Relaxed structures: Au(111) on ZrO2(−111) (baddeleyite structure)

The metal film is strained to fit the substrate, and the learned potential PET-MAD placed it. DFT then relaxed the substrate's upper half and the film's two nearest planes, with the rest of the film rigid.

The substrate's slab alone (48 O and 24 Zr atoms), relaxed in r2SCAN+rVV10:
72
Lattice="-3.4999 6.5657 0 -10.0093 -6.5657 0 0 0 29.1415" pbc="T T F"
O -8.281 -4.994 5.5
O -5.027 1.572 5.5
O -8.807 2.448 5.937
O -2.052 2.448 5.937
O -6.785 -0.765 6.017
O -3.531 5.801 6.017
Zr -10.053 -5.068 6.373
O -9.896 -2.932 6.358
Zr -6.798 1.498 6.373
O -6.641 3.634 6.358
Zr -11.909 -2.158 6.643
Zr -5.154 -2.159 6.643
O -10.539 -0.566 6.698
O -3.784 -0.566 6.698
Zr -8.573 -1.451 6.913
Zr -10.41 1.501 6.938
Zr -3.656 1.501 6.938
Zr -5.319 5.115 6.913
O -7.114 -2.895 7.44
O -3.859 3.671 7.44
O -8.409 0.525 7.634
O -1.655 0.525 7.634
O -8.879 -5.116 7.989
O -5.624 1.45 7.989
O -11.662 -2.476 8.623
O -4.908 -2.476 8.623
O -8.859 -1.76 9.001
O -5.605 4.805 9.001
O -10.139 1.708 9.226
O -3.384 1.708 9.226
Zr -6.884 -2.649 9.546
Zr -3.63 3.917 9.546
O -6.667 -0.604 9.634
O -3.412 5.962 9.634
Zr -8.634 0.29 9.808
Zr -1.88 0.29 9.808
Zr -8.62 -5.611 9.969
Zr -5.365 0.954 9.969
O -10.59 -4.694 10.137
O -7.335 1.872 10.137
Zr -10.387 -2.643 10.245
Zr -7.132 3.922 10.245
O -10.591 -0.462 10.552
O -3.837 -0.462 10.552
O -8.396 -3.553 10.78
O -5.141 3.013 10.78
O -5.597 -2.826 11.163
O -2.342 3.739 11.163
O -8.368 -0.193 11.793
O -1.614 -0.193 11.793
O -12.335 0.722 12.14
O -5.58 0.722 12.14
O -10.141 -2.414 12.352
O -6.887 4.152 12.352
Zr -8.675 -3.862 12.861
Zr -10.333 -0.248 12.851
Zr -3.579 -0.248 12.851
Zr -5.42 2.703 12.861
Zr -5.343 -3.151 13.143
O -10.211 1.82 13.087
O -3.456 1.82 13.087
Zr -2.088 3.414 13.143
O -7.355 -2.38 13.422
Zr -7.192 -0.242 13.407
Zr -0.437 -0.242 13.407
O -4.1 4.186 13.422
O -10.461 -4.553 13.759
O -7.206 2.013 13.759
O -11.944 -1.191 13.851
O -5.189 -1.191 13.851
O -8.964 -0.316 14.286
O -2.21 -0.316 14.286

The strained film alone (48 Au atoms), relaxed in r2SCAN+rVV10:
48
Lattice="-3.4999 6.5657 0 -10.0093 -6.5657 0 0 0 29.1415" pbc="T T F"
Au -10.789 -4.715 16.572
Au -8.287 -3.074 16.572
Au -11.121 -1.979 16.572
Au -5.784 -1.432 16.572
Au -8.619 -0.338 16.572
Au -3.282 0.209 16.572
Au -11.454 0.756 16.572
Au -6.117 1.303 16.572
Au -8.952 2.398 16.572
Au -3.615 2.945 16.572
Au -6.449 4.039 16.572
Au -3.947 5.68 16.572
Au -9.635 -5.962 18.924
Au -7.133 -4.32 18.924
Au -9.968 -3.226 18.924
Au -4.631 -2.679 18.924
Au -7.465 -1.585 18.924
Au -2.128 -1.037 18.924
Au -10.3 -0.49 18.924
Au -4.963 0.057 18.924
Au -7.798 1.151 18.924
Au -2.461 1.698 18.924
Au -5.296 2.792 18.924
Au -2.793 4.434 18.924
Au -8.815 -4.483 21.243
Au -11.65 -3.389 21.243
Au -6.313 -2.842 21.243
Au -9.148 -1.747 21.243
Au -3.81 -1.2 21.243
Au -11.982 -0.653 21.243
Au -6.645 -0.106 21.243
Au -1.308 0.441 21.243
Au -9.48 0.988 21.243
Au -4.143 1.535 21.243
Au -6.978 2.63 21.243
Au -4.475 4.271 21.243
Au -10.594 -4.665 23.61
Au -8.092 -3.024 23.61
Au -10.927 -1.93 23.61
Au -5.589 -1.383 23.61
Au -8.424 -0.288 23.61
Au -3.087 0.259 23.61
Au -11.259 0.806 23.61
Au -5.922 1.353 23.61
Au -8.757 2.447 23.61
Au -3.42 2.994 23.61
Au -6.255 4.089 23.61
Au -3.752 5.73 23.61
